Relaxed point defects in ZnPAlSe (P3m1)

Each is one defect in a periodic cell, named by the atoms that it adds and removes. Nearby atoms may have rearranged, and its site needn't be the most stable one. Unless it was free, the lattice is the bulk crystal's, which may come from another functional.

Zn in place of one Se atom (Al14P14Se13Zn15, charge -3, atomic moments summing to 0.6 μB), loosely relaxed in r2SCAN+rVV10:
56
Lattice="-7.8169 -6.7697 0 -9.7711 3.3848 0 0 0 -12.9135" pbc="T T T"
Zn -11.786 -4.493 -12.909
Zn -13.608 -1.099 -12.905
Zn -7.81 -4.415 -12.839
P -11.762 -4.472 -10.576
P -13.65 -1.088 -10.572
P -9.784 -1.101 -10.618
P -5.843 -1.1 -10.593
P -1.954 -1.117 -10.582
P -7.824 2.255 -10.577
P -7.817 -4.475 -10.528
Al -9.797 -5.608 -9.861
Al -15.611 -2.232 -9.865
Al -7.818 -2.192 -9.864
Al -11.715 -2.222 -9.814
Al -3.904 -2.222 -9.803
Al -9.777 1.146 -9.813
Al -5.872 1.149 -9.799
P -9.791 -5.577 -7.491
P -15.631 -2.193 -7.499
P -7.831 -2.144 -7.515
P -11.734 -2.215 -7.409
P -3.899 -2.201 -7.398
P -9.788 1.183 -7.403
P -5.881 1.186 -7.391
Al -11.714 -4.492 -6.675
Al -7.823 -4.404 -6.676
Al -13.709 -1.102 -6.688
Al -9.774 -1.088 -6.67
Al -5.879 -1.092 -6.673
Al -1.939 -1.036 -6.623
Al -7.85 2.342 -6.636
Zn -7.774 -5.994 -4.814
Se -13.785 -1.28 -4.259
Se -9.665 -1.262 -4.272
Se -6.01 -1.281 -4.274
Se -11.604 -4.613 -4.24
Zn -7.787 -3.436 -4.248
Se -2.016 -1.163 -4.199
Se -7.742 2.218 -4.215
Zn -3.979 -2.361 -3.454
Zn -11.716 -2.28 -3.459
Zn -9.749 1.033 -3.453
Zn -5.791 0.992 -3.42
Zn -9.299 -5.161 -3.093
Zn -6.311 -5.17 -3.067
Se -7.807 -2.289 -1.079
Se -11.717 -2.26 -1.015
Se -3.924 -2.26 -1.004
Se -9.779 1.104 -1.003
Se -5.858 1.091 -0.985
Se -9.784 -5.636 -0.797
Se -15.6 -2.264 -0.781
Zn -9.694 -1.19 -0.052
Zn -5.933 -1.197 -0.024
Zn -1.962 -1.191 -0.013
Zn -7.821 2.184 -0.008

Zn in place of one P atom (Al14P13Se14Zn15, charge +1), relaxed in r2SCAN+rVV10:
56
Lattice="-7.8169 -6.7697 0 -9.7711 3.3848 0 0 0 -12.9135" pbc="T T T"
Zn -11.727 -4.465 -12.863
Zn -9.86 -1.056 -12.895
Zn -5.803 -1.065 -12.888
Zn -1.954 -1.142 -12.888
Zn -7.821 2.226 -12.876
Zn -13.698 -1.09 -12.847
Zn -7.77 -4.396 -10.565
P -1.979 -1.235 -10.565
P -9.906 -1.051 -10.581
P -5.799 -1.097 -10.572
P -7.735 2.095 -10.561
P -11.563 -4.513 -10.541
P -13.83 -1.198 -10.528
Al -7.878 -2.052 -9.977
Al -11.78 -2.264 -9.798
Al -3.952 -2.34 -9.788
Al -9.767 1.127 -9.789
Al -5.726 1.107 -9.792
Al -9.781 -5.858 -9.717
Al -15.689 -2.527 -9.729
P -7.818 -2.276 -7.507
P -9.759 -5.673 -7.355
P -15.641 -2.296 -7.353
P -11.735 -2.274 -7.4
P -3.905 -2.285 -7.389
P -9.757 1.118 -7.387
P -5.844 1.12 -7.393
Al -11.722 -4.526 -6.675
Al -7.809 -4.51 -6.694
Al -13.681 -1.156 -6.677
Al -9.762 -1.159 -6.734
Al -5.871 -1.155 -6.73
Al -1.948 -1.173 -6.661
Al -7.805 2.22 -6.648
Se -9.79 -1.121 -4.286
Se -5.844 -1.118 -4.28
Se -11.706 -4.504 -4.236
Se -7.806 -4.478 -4.236
Se -13.681 -1.131 -4.232
Se -1.949 -1.129 -4.225
Se -7.798 2.257 -4.209
Zn -7.817 -2.186 -3.374
Zn -9.758 -5.635 -3.331
Zn -3.91 -2.258 -3.328
Zn -15.63 -2.242 -3.302
Zn -11.722 -2.248 -3.314
Zn -9.758 1.122 -3.338
Zn -5.83 1.126 -3.319
Se -7.833 -2.057 -0.975
Se -9.776 1.179 -0.954
Se -9.791 -5.624 -0.913
Se -15.648 -2.24 -0.88
Se -11.763 -2.225 -0.929
Se -3.908 -2.241 -0.94
Se -5.837 1.184 -0.934
Zn -7.846 -4.347 -0.46

Zn in place of one P atom (Al14P13Se14Zn15, charge +3), relaxed in r2SCAN+rVV10:
56
Lattice="-7.8169 -6.7697 0 -9.7711 3.3848 0 0 0 -12.9135" pbc="T T T"
P -11.745 -4.481 -10.619
P -1.954 -1.155 -10.616
P -13.647 -1.098 -10.616
P -9.823 -1.105 -10.614
P -5.795 -1.128 -10.619
P -7.817 2.212 -10.611
Al -10.06 -5.802 -9.784
Al -15.336 -2.426 -9.78
Al -11.725 -2.251 -9.809
Al -3.898 -2.27 -9.798
Al -7.814 -1.874 -9.782
Al -9.782 1.143 -9.811
Al -5.849 1.116 -9.835
Zn -7.822 -4.497 -9.246
P -9.747 -5.629 -7.409
P -11.752 -2.261 -7.429
P -7.82 -2.297 -7.42
P -15.671 -2.241 -7.41
P -3.898 -2.246 -7.421
P -9.762 1.104 -7.43
P -5.866 1.123 -7.44
Al -11.751 -4.505 -6.694
Al -1.93 -1.164 -6.691
Al -13.675 -1.106 -6.689
Al -9.811 -1.149 -6.697
Al -5.838 -1.128 -6.694
Al -7.826 2.22 -6.695
Al -7.825 -4.526 -6.496
Se -11.727 -4.51 -4.274
Se -13.674 -1.123 -4.27
Se -9.773 -1.134 -4.274
Se -5.848 -1.127 -4.273
Se -1.936 -1.134 -4.271
Se -7.816 2.257 -4.273
Se -7.816 -4.507 -4.13
Zn -11.723 -2.256 -3.353
Zn -3.891 -2.253 -3.359
Zn -9.757 1.121 -3.352
Zn -5.861 1.132 -3.361
Zn -9.831 -5.676 -3.336
Zn -15.57 -2.281 -3.329
Zn -7.807 -2.178 -3.329
Se -11.734 -2.256 -0.973
Se -3.908 -2.247 -0.977
Se -9.778 1.131 -0.97
Se -5.876 1.136 -0.978
Se -9.838 -5.67 -0.935
Se -15.574 -2.286 -0.926
Se -7.819 -2.179 -0.924
Zn -7.825 -4.512 -0.63
Zn -11.779 -4.493 -0.039
Zn -1.955 -1.173 -0.036
Zn -13.646 -1.092 -0.037
Zn -9.827 -1.112 -0.037
Zn -5.816 -1.102 -0.04
Zn -7.83 2.207 -0.032

Zn in place of one P atom (Al14P13Se14Zn15, charge -1), relaxed in r2SCAN+rVV10:
56
Lattice="-7.8169 -6.7697 0 -9.7711 3.3848 0 0 0 -12.9135" pbc="T T T"
Zn -11.744 -4.532 -12.905
Zn -9.807 -1.15 -12.91
Zn -1.968 -1.14 -12.903
Zn -13.802 -1.194 -12.785
P -7.97 -4.496 -10.661
P -11.81 -4.526 -10.579
P -9.876 -1.156 -10.583
P -5.905 -1.163 -10.589
P -2.021 -1.164 -10.574
P -7.894 2.181 -10.63
P -13.868 -1.218 -10.405
Al -9.868 -5.655 -9.853
Al -7.886 -2.235 -9.87
Al -15.955 -2.374 -9.815
Al -11.821 -2.277 -9.783
Al -3.965 -2.3 -9.78
Al -9.835 1.093 -9.837
Al -5.914 1.095 -9.845
P -9.723 -5.556 -7.462
P -7.798 -2.092 -7.479
P -5.733 1.045 -7.454
Zn -15.437 -2.213 -7.42
P -11.685 -2.215 -7.384
P -3.779 -2.226 -7.382
P -9.729 1.158 -7.435
Al -7.693 -4.374 -7.066
Al -7.657 2.232 -6.909
Al -11.686 -4.473 -6.727
Al -5.759 -1.168 -6.729
Al -9.758 -1.077 -6.715
Al -1.866 -1.033 -6.742
Al -13.595 -1.068 -6.526
Se -7.732 -4.506 -4.452
Se -7.772 2.273 -4.36
Se -11.686 -4.497 -4.267
Se -9.72 -1.128 -4.263
Se -5.799 -1.123 -4.272
Se -1.899 -1.099 -4.283
Se -13.579 -1.07 -4.107
Zn -9.665 -5.589 -3.419
Zn -7.753 -2.305 -3.408
Zn -15.603 -2.242 -3.401
Zn -9.695 1.153 -3.386
Zn -5.862 1.155 -3.374
Zn -11.651 -2.258 -3.273
Zn -3.838 -2.185 -3.27
Se -9.818 -5.66 -1.016
Se -15.694 -2.28 -0.985
Se -7.842 -2.249 -1.006
Se -9.812 1.1 -0.992
Se -5.878 1.117 -0.978
Se -11.791 -2.26 -0.887
Se -3.926 -2.3 -0.884
Zn -7.891 -4.512 -0.065
Zn -5.881 -1.143 -0.001
Zn -7.857 2.211 -0.041

Zn in place of one P atom (Al14P13Se14Zn15, charge -3), relaxed in r2SCAN+rVV10:
56
Lattice="-7.8169 -6.7697 0 -9.7711 3.3848 0 0 0 -12.9135" pbc="T T T"
Zn -5.883 -1.15 -12.851
Zn -11.709 -4.531 -12.85
Zn -13.706 -1.157 -12.847
Zn -9.746 -1.123 -12.849
Zn -1.978 -1.094 -12.844
Zn -7.819 2.281 -12.849
Zn -7.818 -4.497 -12.72
P -11.763 -4.492 -10.531
P -13.622 -1.18 -10.531
P -9.743 -1.056 -10.533
P -5.819 -1.1 -10.533
P -2.023 -1.15 -10.526
P -7.805 2.205 -10.532
Zn -7.808 -4.51 -10.432
Al -9.807 -5.643 -9.816
Al -15.6 -2.285 -9.827
Al -3.929 -2.313 -9.816
Al -11.652 -2.241 -9.822
Al -7.794 -2.215 -9.821
Al -5.853 1.132 -9.804
Al -9.806 1.181 -9.82
Al -7.821 -4.51 -8.059
P -9.838 -5.669 -7.364
P -15.581 -2.297 -7.375
P -11.705 -2.252 -7.392
P -3.926 -2.281 -7.386
P -7.819 -2.181 -7.37
P -9.797 1.149 -7.385
P -5.867 1.13 -7.379
Al -11.725 -4.52 -6.675
Al -13.686 -1.166 -6.682
Al -9.755 -1.118 -6.679
Al -5.875 -1.135 -6.679
Al -1.985 -1.116 -6.681
Al -7.822 2.26 -6.68
Se -7.817 -4.518 -4.385
Se -11.729 -4.511 -4.215
Se -13.681 -1.135 -4.22
Se -9.764 -1.134 -4.22
Se -5.85 -1.124 -4.221
Se -1.95 -1.131 -4.221
Se -7.823 2.251 -4.221
Zn -9.666 -5.579 -3.326
Zn -7.802 -2.383 -3.335
Zn -11.724 -2.253 -3.291
Zn -3.894 -2.258 -3.297
Zn -15.741 -2.2 -3.328
Zn -9.767 1.116 -3.291
Zn -5.866 1.136 -3.291
Se -7.82 -2.247 -0.952
Se -9.769 -5.626 -0.943
Se -15.645 -2.251 -0.944
Se -11.717 -2.251 -0.905
Se -3.911 -2.268 -0.909
Se -9.788 1.147 -0.905
Se -5.867 1.129 -0.907

Zn in place of one P atom (Al14P13Se14Zn15, charge -2, atomic moments summing to 0.4 μB), relaxed in r2SCAN+rVV10:
56
Lattice="-7.8169 -6.7697 0 -9.7711 3.3848 0 0 0 -12.9135" pbc="T T T"
Zn -11.698 -4.528 -12.874
Zn -13.713 -1.149 -12.865
Zn -9.758 -1.121 -12.88
Zn -5.883 -1.149 -12.87
Zn -1.973 -1.098 -12.881
Zn -7.811 2.272 -12.882
Zn -7.813 -4.491 -12.74
P -2.004 -1.181 -10.554
P -9.816 -1.071 -10.555
P -7.779 2.141 -10.559
P -11.704 -4.51 -10.544
P -13.709 -1.186 -10.538
P -5.842 -1.138 -10.542
Zn -7.795 -4.484 -10.424
Al -9.821 -5.731 -9.774
Al -15.625 -2.41 -9.793
Al -11.718 -2.251 -9.814
Al -3.942 -2.322 -9.805
Al -7.864 -2.166 -9.796
Al -9.795 1.148 -9.815
Al -5.814 1.094 -9.798
Al -7.807 -4.468 -7.963
P -9.823 -5.649 -7.378
P -15.576 -2.284 -7.38
P -3.914 -2.257 -7.384
P -11.712 -2.234 -7.391
P -7.817 -2.137 -7.363
P -5.854 1.148 -7.378
P -9.787 1.156 -7.39
Al -11.723 -4.492 -6.663
Al -13.679 -1.136 -6.668
Al -9.767 -1.103 -6.657
Al -5.859 -1.111 -6.66
Al -1.962 -1.109 -6.67
Al -7.822 2.265 -6.666
Se -7.804 -4.508 -4.399
Se -11.713 -4.513 -4.214
Se -13.681 -1.131 -4.219
Se -9.769 -1.128 -4.213
Se -5.848 -1.12 -4.216
Se -1.947 -1.119 -4.221
Se -7.811 2.26 -4.219
Zn -9.641 -5.569 -3.325
Zn -7.804 -2.378 -3.337
Zn -11.727 -2.253 -3.292
Zn -3.891 -2.255 -3.302
Zn -15.74 -2.194 -3.325
Zn -9.76 1.125 -3.301
Zn -5.856 1.136 -3.294
Se -7.825 -2.245 -0.953
Se -9.752 -5.621 -0.939
Se -15.65 -2.251 -0.94
Se -3.911 -2.263 -0.914
Se -11.731 -2.25 -0.905
Se -9.783 1.149 -0.916
Se -5.852 1.129 -0.909

Zn in place of one Al atom (Al13P14Se14Zn15, charge -1), relaxed in r2SCAN+rVV10:
56
Lattice="-7.8169 -6.7697 0 -9.7711 3.3848 0 0 0 -12.9135" pbc="T T T"
Zn -11.726 -4.513 -12.91
Zn -7.824 -4.51 -12.905
Zn -13.684 -1.131 -12.911
Zn -9.771 -1.122 -12.912
Zn -7.811 2.254 -12.911
P -11.725 -4.514 -10.582
P -7.813 -4.513 -10.58
P -13.677 -1.131 -10.583
P -9.764 -1.128 -10.585
P -5.855 -1.13 -10.586
P -1.952 -1.13 -10.585
P -7.815 2.253 -10.585
Al -9.769 -5.638 -9.826
Al -15.629 -2.256 -9.824
Al -11.719 -2.251 -9.848
Al -7.809 -2.251 -9.824
Al -3.903 -2.256 -9.843
Al -9.769 1.131 -9.842
Al -5.861 1.13 -9.843
P -9.785 -5.647 -7.442
P -15.629 -2.259 -7.441
P -11.716 -2.258 -7.437
P -3.919 -2.27 -7.431
P -7.818 -2.246 -7.44
P -9.785 1.14 -7.432
P -5.867 1.129 -7.433
Zn -7.823 -4.516 -6.772
Al -7.818 2.274 -6.751
Al -11.714 -4.532 -6.746
Al -13.693 -1.161 -6.746
Al -9.75 -1.131 -6.749
Al -5.886 -1.14 -6.747
Al -1.976 -1.112 -6.745
Se -11.718 -4.518 -4.282
Se -7.814 -4.504 -4.268
Se -13.687 -1.135 -4.283
Se -9.764 -1.13 -4.287
Se -5.864 -1.13 -4.284
Se -1.948 -1.118 -4.282
Se -7.815 2.265 -4.288
Zn -11.724 -2.254 -3.364
Zn -3.897 -2.255 -3.368
Zn -9.762 1.126 -3.364
Zn -5.864 1.134 -3.364
Zn -9.732 -5.614 -3.347
Zn -7.813 -2.286 -3.348
Zn -15.668 -2.234 -3.347
Se -9.778 -5.641 -0.955
Se -15.634 -2.255 -0.954
Se -11.725 -2.25 -0.97
Se -3.912 -2.258 -0.974
Se -7.819 -2.246 -0.955
Se -9.772 1.137 -0.97
Se -5.86 1.134 -0.971
Zn -5.862 -1.128 0
Zn -1.963 -1.137 0.001

Al in place of one Se atom (Al15P14Se13Zn14, charge +1), loosely relaxed in r2SCAN+rVV10:
56
Lattice="-7.8169 -6.7697 0 -9.7711 3.3848 0 0 0 -12.9135" pbc="T T T"
Zn -8.074 -4.398 -12.74
Zn -13.553 -1.114 -12.736
Zn -7.754 2.17 -12.708
P -11.71 -4.522 -10.609
P -9.761 -1.13 -10.616
P -5.847 -1.13 -10.605
P -1.947 -1.143 -10.598
P -7.811 -4.512 -10.498
P -13.653 -1.133 -10.477
P -7.807 2.217 -10.449
Al -9.789 -5.665 -9.838
Al -15.617 -2.272 -9.822
Al -11.678 -2.281 -9.833
Al -7.802 -2.213 -9.841
Al -3.903 -2.23 -9.83
Al -9.796 1.102 -9.815
Al -5.817 1.108 -9.82
P -9.794 -5.655 -7.444
P -15.643 -2.254 -7.44
P -11.709 -2.27 -7.438
P -7.823 -2.224 -7.445
P -3.917 -2.239 -7.435
P -9.8 1.12 -7.422
P -5.846 1.122 -7.425
Al -7.842 -4.499 -6.805
Al -13.672 -1.128 -6.789
Al -7.823 2.24 -6.772
Al -11.726 -4.519 -6.707
Al -9.78 -1.131 -6.704
Al -5.867 -1.13 -6.705
Al -1.966 -1.134 -6.704
Se -7.861 -4.472 -4.394
Se -13.688 -1.112 -4.371
Se -11.732 -4.503 -4.261
Se -9.783 -1.106 -4.258
Se -5.871 -1.122 -4.259
Se -1.967 -1.121 -4.257
Se -7.809 2.288 -4.347
Zn -9.745 -5.608 -3.417
Zn -7.832 -2.273 -3.397
Zn -3.918 -2.289 -3.39
Zn -15.685 -2.173 -3.431
Zn -11.772 -2.22 -3.414
Zn -9.727 1.173 -3.409
Zn -5.897 1.153 -3.392
Al -15.637 -2.334 -1.077
Se -9.722 -5.697 -1.004
Se -3.947 -2.355 -0.978
Se -7.823 -2.296 -0.986
Se -11.767 -2.229 -1.001
Se -9.708 1.225 -0.994
Se -5.846 1.18 -0.983
Zn -11.679 -4.501 -0.02
Zn -1.963 -1.194 0
Zn -9.774 -1.061 -0.028
Zn -5.862 -1.124 -0.012

Al in place of one Se atom (Al15P14Se13Zn14, charge +3), loosely relaxed in r2SCAN+rVV10:
56
Lattice="-7.8169 -6.7697 0 -9.7711 3.3848 0 0 0 -12.9135" pbc="T T T"
Al -15.642 -2.279 -12.203
P -7.745 -4.554 -10.593
P -11.68 -4.513 -10.623
P -13.75 -1.167 -10.595
P -1.974 -1.163 -10.616
P -9.77 -1.127 -10.637
P -5.882 -1.089 -10.628
P -7.813 2.328 -10.59
Al -9.774 -5.691 -9.874
Al -11.698 -2.275 -9.879
Al -7.804 -2.213 -9.879
Al -3.955 -2.219 -9.874
Al -9.801 1.12 -9.872
Al -5.808 1.157 -9.874
Al -15.63 -2.253 -9.543
P -9.776 -5.639 -7.478
P -11.732 -2.254 -7.482
P -7.822 -2.257 -7.481
P -3.919 -2.258 -7.48
P -9.776 1.13 -7.477
P -5.869 1.134 -7.476
P -15.641 -2.253 -7.232
Al -11.734 -4.514 -6.77
Al -9.778 -1.133 -6.775
Al -5.868 -1.132 -6.771
Al -1.961 -1.131 -6.775
Al -7.887 -4.48 -6.708
Al -13.622 -1.095 -6.711
Al -7.824 2.182 -6.707
Se -11.713 -4.511 -4.324
Se -7.88 -4.455 -4.258
Se -13.603 -1.087 -4.261
Se -9.768 -1.118 -4.324
Se -5.864 -1.118 -4.324
Se -1.967 -1.126 -4.329
Se -7.818 2.177 -4.258
Zn -15.63 -2.248 -4.044
Zn -9.797 -5.669 -3.4
Zn -11.67 -2.283 -3.395
Zn -7.81 -2.183 -3.38
Zn -3.922 -2.203 -3.393
Zn -9.826 1.12 -3.404
Zn -5.807 1.122 -3.399
Se -9.76 -5.685 -1.007
Se -11.73 -2.276 -1.006
Se -3.938 -2.251 -0.999
Se -7.825 -2.22 -0.987
Se -9.815 1.163 -1.015
Se -5.807 1.151 -1.007
Zn -11.681 -4.517 -0.015
Zn -8.036 -4.382 -0.039
Zn -9.801 -1.092 -0.04
Zn -5.867 -1.114 -0.021
Zn -1.98 -1.141 -0.002
Zn -13.482 -1.019 -0.041
Zn -7.81 1.982 -0.047

Al in place of one Se atom (Al15P14Se13Zn14, charge -1), relaxed in r2SCAN+rVV10:
56
Lattice="-7.8169 -6.7697 0 -9.7711 3.3848 0 0 0 -12.9135" pbc="T T T"
Zn -7.831 -4.464 -12.877
Zn -9.825 -1.071 -12.91
P -11.724 -4.483 -10.596
P -7.806 -4.491 -10.561
P -13.661 -1.11 -10.614
P -9.798 -1.107 -10.584
P -5.828 -1.104 -10.59
P -1.95 -1.135 -10.589
P -7.802 2.226 -10.6
Al -9.774 -5.634 -9.89
Al -15.604 -2.269 -9.928
Al -7.81 -2.202 -9.89
Al -3.904 -2.252 -9.832
Al -11.733 -2.238 -9.824
Al -9.766 1.141 -9.84
Al -5.833 1.144 -9.832
P -15.585 -2.307 -7.562
P -9.775 -5.662 -7.507
P -7.821 -2.205 -7.512
P -11.745 -2.251 -7.404
P -3.917 -2.27 -7.414
P -9.764 1.134 -7.433
P -5.815 1.139 -7.418
Al -7.769 -4.538 -6.908
Al -11.663 -4.518 -6.674
Al -13.733 -1.153 -6.688
Al -9.775 -1.133 -6.717
Al -5.875 -1.125 -6.702
Al -1.953 -1.127 -6.724
Al -7.791 2.249 -6.74
Al -7.612 -4.247 -4.478
Se -1.99 -1.158 -4.281
Se -9.929 -1.118 -4.279
Se -5.921 -1.084 -4.263
Se -7.684 2.125 -4.297
Se -11.353 -4.547 -4.239
Se -14.083 -1.222 -4.247
Zn -11.929 -2.283 -3.442
Zn -3.985 -2.312 -3.423
Zn -9.755 1.102 -3.42
Zn -5.577 1.152 -3.407
Zn -9.103 -5.813 -3.154
Zn -16.258 -2.637 -3.15
Zn -7.965 -2.304 -3.223
Se -11.745 -2.212 -1.033
Se -3.91 -2.227 -1.012
Se -9.77 1.171 -1.005
Se -5.838 1.17 -1.01
Se -9.785 -5.607 -0.878
Se -15.638 -2.238 -0.878
Se -7.834 -2.16 -0.848
Zn -11.772 -4.439 -0.01
Zn -13.646 -1.081 -0.027
Zn -5.82 -1.074 -0.004
Zn -1.96 -1.132 -0.005
Zn -7.805 2.247 -0.007

Al in place of one Se atom (Al15P14Se13Zn14, charge -3), relaxed in r2SCAN+rVV10:
56
Lattice="-7.8169 -6.7697 0 -9.7711 3.3848 0 0 0 -12.9135" pbc="T T T"
P -11.751 -4.493 -10.585
P -7.816 -4.514 -10.61
P -1.96 -1.151 -10.586
P -13.657 -1.126 -10.589
P -9.782 -1.116 -10.586
P -5.826 -1.117 -10.592
P -7.824 2.223 -10.589
Al -9.789 -5.643 -9.881
Al -15.619 -2.269 -9.882
Al -7.804 -2.234 -9.884
Al -3.903 -2.265 -9.816
Al -11.716 -2.246 -9.818
Al -9.778 1.131 -9.818
Al -5.864 1.132 -9.821
P -9.796 -5.653 -7.513
P -15.614 -2.272 -7.517
P -7.818 -2.228 -7.522
P -11.708 -2.253 -7.422
P -3.921 -2.279 -7.418
P -9.788 1.145 -7.421
P -5.862 1.132 -7.428
Al -11.708 -4.527 -6.696
Al -7.814 -4.515 -6.715
Al -13.694 -1.169 -6.688
Al -9.738 -1.127 -6.693
Al -5.885 -1.143 -6.703
Al -1.983 -1.11 -6.687
Al -7.817 2.272 -6.699
Se -11.741 -4.51 -4.279
Al -7.802 -4.511 -4.304
Se -13.595 -1.245 -4.272
Se -5.842 -1.095 -4.29
Se -2.081 -1.124 -4.27
Se -9.653 -1.023 -4.277
Se -7.813 2.25 -4.282
Zn -3.967 -2.373 -3.438
Zn -11.55 -2.236 -3.438
Zn -5.864 1.146 -3.416
Zn -9.839 1.232 -3.436
Zn -9.62 -5.54 -3.322
Zn -7.765 -2.433 -3.302
Zn -15.752 -2.159 -3.328
Se -11.695 -2.256 -1.011
Se -3.918 -2.284 -1.006
Se -5.872 1.13 -0.996
Se -9.795 1.152 -1.005
Se -9.831 -5.661 -0.883
Se -15.591 -2.286 -0.885
Se -7.818 -2.195 -0.87
Zn -11.758 -4.503 0
Zn -7.827 -4.516 -0.043
Zn -1.981 -1.154 -0.005
Zn -13.646 -1.148 -0.008
Zn -9.791 -1.094 -0.001
Zn -5.834 -1.122 -0.005
Zn -7.825 2.226 -0.004

Al in place of one Se atom (Al15P14Se13Zn14, charge +2, atomic moments summing to 0.4 μB), relaxed in r2SCAN+rVV10:
56
Lattice="-7.8169 -6.7697 0 -9.7711 3.3848 0 0 0 -12.9135" pbc="T T T"
Zn -1.923 -1.038 -12.904
Zn -7.794 2.207 -12.843
Al -15.649 -2.086 -12.533
P -11.704 -4.593 -10.606
P -7.747 -4.62 -10.636
P -13.746 -1.232 -10.641
P -9.786 -1.207 -10.618
P -5.869 -1.183 -10.619
P -1.95 -1.224 -10.603
P -7.808 2.133 -10.486
Al -9.762 -5.739 -9.891
Al -11.724 -2.347 -9.893
Al -7.805 -2.303 -9.891
Al -3.935 -2.309 -9.89
Al -9.787 1.026 -9.825
Al -5.82 1.046 -9.827
Al -15.629 -2.398 -9.69
P -9.768 -5.672 -7.482
P -11.74 -2.295 -7.483
P -7.826 -2.288 -7.48
P -3.916 -2.292 -7.483
P -9.789 1.087 -7.435
P -5.843 1.087 -7.434
P -15.636 -2.292 -7.327
Al -11.718 -4.547 -6.751
Al -9.789 -1.172 -6.762
Al -5.867 -1.173 -6.761
Al -1.964 -1.159 -6.761
Al -7.858 -4.523 -6.739
Al -13.644 -1.139 -6.735
Al -7.817 2.164 -6.734
Se -11.71 -4.515 -4.301
Se -7.868 -4.461 -4.275
Se -13.608 -1.09 -4.272
Se -9.783 -1.114 -4.313
Se -5.863 -1.121 -4.316
Se -1.951 -1.112 -4.314
Se -7.817 2.176 -4.269
Zn -15.625 -2.255 -3.988
Zn -9.787 -5.656 -3.361
Zn -11.675 -2.283 -3.364
Zn -7.818 -2.187 -3.391
Zn -3.908 -2.197 -3.399
Zn -9.818 1.124 -3.352
Zn -5.813 1.121 -3.359
Se -9.729 -5.568 -0.977
Se -11.783 -2.208 -0.985
Se -3.907 -2.073 -1.018
Se -7.877 -2.047 -1.014
Se -9.771 1.242 -0.972
Se -5.847 1.216 -0.978
Zn -7.998 -4.192 -0.069
Zn -13.502 -0.831 -0.068
Zn -11.718 -4.475 -0.002
Zn -9.867 -1.001 -0.014
Zn -5.888 -1.035 -0.013

Al in place of one Se atom (Al15P14Se13Zn14, charge -2, atomic moments summing to 0.5 μB), relaxed in r2SCAN+rVV10:
56
Lattice="-7.8169 -6.7697 0 -9.7711 3.3848 0 0 0 -12.9135" pbc="T T T"
Zn -7.822 -4.496 -12.891
Zn -9.819 -1.086 -12.909
P -11.735 -4.491 -10.598
P -7.812 -4.507 -10.568
P -13.665 -1.119 -10.612
P -9.795 -1.117 -10.582
P -5.825 -1.113 -10.591
P -1.958 -1.147 -10.595
P -7.811 2.218 -10.592
Al -9.787 -5.646 -9.888
Al -15.608 -2.276 -9.903
Al -7.808 -2.216 -9.888
Al -3.904 -2.264 -9.821
Al -11.732 -2.245 -9.822
Al -9.775 1.133 -9.832
Al -5.844 1.135 -9.823
P -9.798 -5.67 -7.517
P -15.594 -2.296 -7.539
P -7.822 -2.22 -7.52
P -11.728 -2.257 -7.415
P -3.922 -2.279 -7.411
P -9.777 1.137 -7.43
P -5.838 1.128 -7.418
Al -7.802 -4.545 -6.855
Al -11.687 -4.523 -6.674
Al -13.708 -1.164 -6.67
Al -9.759 -1.133 -6.71
Al -5.884 -1.14 -6.687
Al -1.968 -1.127 -6.7
Al -7.805 2.256 -6.721
Al -7.672 -4.283 -4.453
Se -11.484 -4.532 -4.251
Se -13.862 -1.255 -4.25
Se -9.815 -1.064 -4.282
Se -5.893 -1.078 -4.26
Se -2.027 -1.128 -4.272
Se -7.729 2.172 -4.29
Zn -3.976 -2.351 -3.45
Zn -11.781 -2.238 -3.459
Zn -9.792 1.171 -3.432
Zn -5.666 1.175 -3.421
Zn -9.231 -5.655 -3.236
Zn -16.183 -2.475 -3.203
Zn -7.917 -2.335 -3.219
Se -11.724 -2.23 -1.025
Se -3.912 -2.244 -1.02
Se -9.778 1.155 -1.007
Se -5.846 1.159 -1.004
Se -9.787 -5.63 -0.886
Se -15.621 -2.267 -0.873
Se -7.825 -2.179 -0.835
Zn -11.75 -4.466 -0.016
Zn -13.647 -1.098 -0.033
Zn -5.816 -1.085 -0.006
Zn -1.964 -1.142 -0.015
Zn -7.813 2.229 -0.002

Al in place of one P atom (Al15P13Se14Zn14, charge -2), relaxed in r2SCAN+rVV10:
56
Lattice="-7.8169 -6.7697 0 -9.7711 3.3848 0 0 0 -12.9135" pbc="T T T"
Zn -11.729 -4.518 -12.88
Zn -9.77 -1.123 -12.885
Zn -5.859 -1.129 -12.88
Zn -1.966 -1.128 -12.876
P -7.831 -4.503 -10.662
P -13.662 -1.117 -10.657
P -7.812 2.238 -10.663
P -11.74 -4.513 -10.561
P -9.765 -1.127 -10.568
P -5.848 -1.141 -10.561
P -1.94 -1.113 -10.558
Al -15.632 -2.255 -9.893
Al -9.756 -5.606 -9.832
Al -7.813 -2.277 -9.838
Al -3.883 -2.275 -9.831
Al -11.741 -2.238 -9.841
Al -9.743 1.144 -9.837
Al -5.89 1.128 -9.834
P -9.839 -5.572 -7.429
Al -15.649 -2.254 -7.434
P -11.694 -2.266 -7.437
P -7.832 -2.216 -7.435
P -3.823 -2.236 -7.429
P -5.9 1.047 -7.431
P -9.802 1.106 -7.433
Al -11.817 -4.521 -6.766
Al -5.821 -1.198 -6.773
Al -9.78 -1.13 -6.762
Al -1.924 -1.057 -6.768
Al -7.871 -4.479 -6.701
Al -13.638 -1.119 -6.707
Al -7.832 2.203 -6.702
Se -11.751 -4.517 -4.293
Se -5.839 -1.151 -4.3
Se -9.769 -1.128 -4.294
Se -1.932 -1.102 -4.297
Se -7.863 -4.475 -4.213
Se -13.628 -1.099 -4.217
Se -7.816 2.207 -4.213
Zn -15.629 -2.245 -3.42
Zn -9.796 -5.629 -3.343
Zn -11.705 -2.265 -3.346
Zn -7.809 -2.226 -3.347
Zn -3.871 -2.234 -3.347
Zn -9.778 1.116 -3.346
Zn -5.858 1.096 -3.348
Se -9.793 -5.646 -0.959
Se -15.629 -2.256 -1.003
Se -11.694 -2.274 -0.966
Se -7.813 -2.214 -0.965
Se -3.909 -2.231 -0.962
Se -9.813 1.122 -0.965
Se -5.844 1.12 -0.963
Zn -7.831 -4.494 -0.054
Zn -7.826 2.228 -0.052
Zn -13.657 -1.125 -0.049
